Relaxed structures: Im-3m Li(111) on Fm-3m AcH2(111)

3 cells of Li(111) on 4 of AcH2(111), with [11-2] along [10-1]; the film is strained by −1.9% and −1.9% in the plane and +1.2% along its normal. The learned potential PET-MAD placed the film on the substrate, for up to three pairs of terminations. DFT then relaxed up to 6 Å on each side of the interface, with the rest of the substrate held and the rest of the film rigid, and the same atoms of each slab alone.

The interface (Ac16H32Li36), relaxed in r2SCAN+rVV10:
84
Lattice="8.3457 0 0 -4.1728 7.2276 0 0 0 38.4" pbc="T T F"
H -0.007 2.416 7.059
H 4.166 2.416 7.059
H -2.093 6.03 7.059
H 2.08 6.03 7.059
Ac 4.166 0.003 7.814
Ac 8.339 0.003 7.814
Ac 2.079 3.617 7.814
Ac 6.252 3.617 7.814
H 2.071 1.207 8.628
H 6.244 1.207 8.628
H -0.015 4.821 8.628
H 4.158 4.821 8.628
H 0.005 0.005 10.299
H 4.178 0.005 10.299
H -2.082 3.619 10.299
H 2.091 3.619 10.299
Ac 2.088 1.206 11.182
Ac 6.261 1.206 11.182
Ac 0.002 4.82 11.182
Ac 4.175 4.82 11.182
H 0 2.409 11.982
H 4.173 2.409 11.982
H -2.086 6.023 11.982
H 2.086 6.023 11.982
H 2.086 1.205 13.685
H 6.259 1.205 13.685
H 0 4.818 13.685
H 4.173 4.818 13.685
Ac 0.003 2.409 14.548
Ac 4.182 2.41 14.545
Ac -2.088 6.025 14.544
Ac 2.088 6.012 14.544
H 4.172 0.001 15.366
H 8.333 0.002 15.418
H -2.083 3.624 15.425
H 2.089 3.603 15.419
H 0.013 2.396 17.09
H 4.237 2.416 17.081
H -2.107 6.044 17.079
H 2.093 5.963 17.077
Ac 2.134 3.533 17.929
Ac -2.031 3.676 17.939
Ac 0.014 7.219 17.866
Ac 4.106 7.217 17.933
H 2.061 1.1 18.61
H 6.205 1.277 18.611
H 0.111 4.832 18.613
H 4.177 4.806 18.668
Li 1.992 0.628 20.423
Li 5.886 1.536 20.421
Li 0.546 5.039 20.419
Li 4.126 4.817 20.541
Li 0.049 2.425 21.55
Li 4.194 0.03 22.001
Li -1.823 4.877 22.091
Li 3.033 2.739 22.152
Li 3.02 6.873 22.162
Li 5.707 2.299 23.343
Li 1.251 4.817 23.33
Li 1.495 0.153 23.364
Li 4.183 4.796 24.203
Li 0.047 2.414 24.398
Li 4.217 0.016 24.606
Li 2.812 2.423 25.247
Li -1.384 4.823 25.22
Li 2.836 7.205 25.244
Li 1.422 0.002 26.449
Li 5.594 2.411 26.449
Li 1.422 4.82 26.449
Li 4.204 0.004 27.335
Li 0.031 2.413 27.335
Li 4.204 4.822 27.335
Li 6.986 0.006 28.464
Li 2.813 2.416 28.464
Li -1.36 4.825 28.464
Li 1.422 0.007 29.495
Li 5.595 2.416 29.495
Li 1.422 4.825 29.495
Li 4.204 0.01 30.19
Li 0.031 2.419 30.19
Li 4.203 4.829 30.19
Li 6.983 0.012 31.538
Li 2.81 2.421 31.538
Li -1.363 4.83 31.538

The strained slab of Im-3m Li(111) alone (Li36), relaxed in r2SCAN+rVV10:
36
Lattice="8.3457 0 0 -4.1728 7.2276 0 0 0 25.6" pbc="T T F"
Li 1.438 0.02 7.184
Li 5.604 2.428 7.186
Li 1.425 4.837 7.187
Li 4.211 0.017 8.474
Li 0.038 2.419 8.472
Li 4.209 4.837 8.469
Li 6.992 0.019 9.182
Li 2.821 2.429 9.175
Li -1.35 4.835 9.174
Li 1.432 0.018 10.238
Li 5.6 2.432 10.24
Li 1.428 4.836 10.241
Li 4.206 0.011 11.298
Li 0.032 2.418 11.298
Li 4.205 4.833 11.297
Li 6.985 0.013 12.213
Li 2.814 2.423 12.209
Li -1.359 4.83 12.209
Li 1.424 0.02 13.331
Li 5.597 2.429 13.331
Li 1.424 4.838 13.331
Li 4.207 0.022 14.217
Li 0.034 2.431 14.217
Li 4.207 4.84 14.217
Li 6.988 0.025 15.346
Li 2.816 2.434 15.346
Li -1.357 4.843 15.346
Li 1.424 0.025 16.377
Li 5.597 2.434 16.377
Li 1.424 4.844 16.377
Li 4.206 0.028 17.071
Li 0.033 2.438 17.071
Li 4.206 4.847 17.071
Li 6.985 0.03 18.419
Li 2.812 2.439 18.419
Li -1.361 4.849 18.419
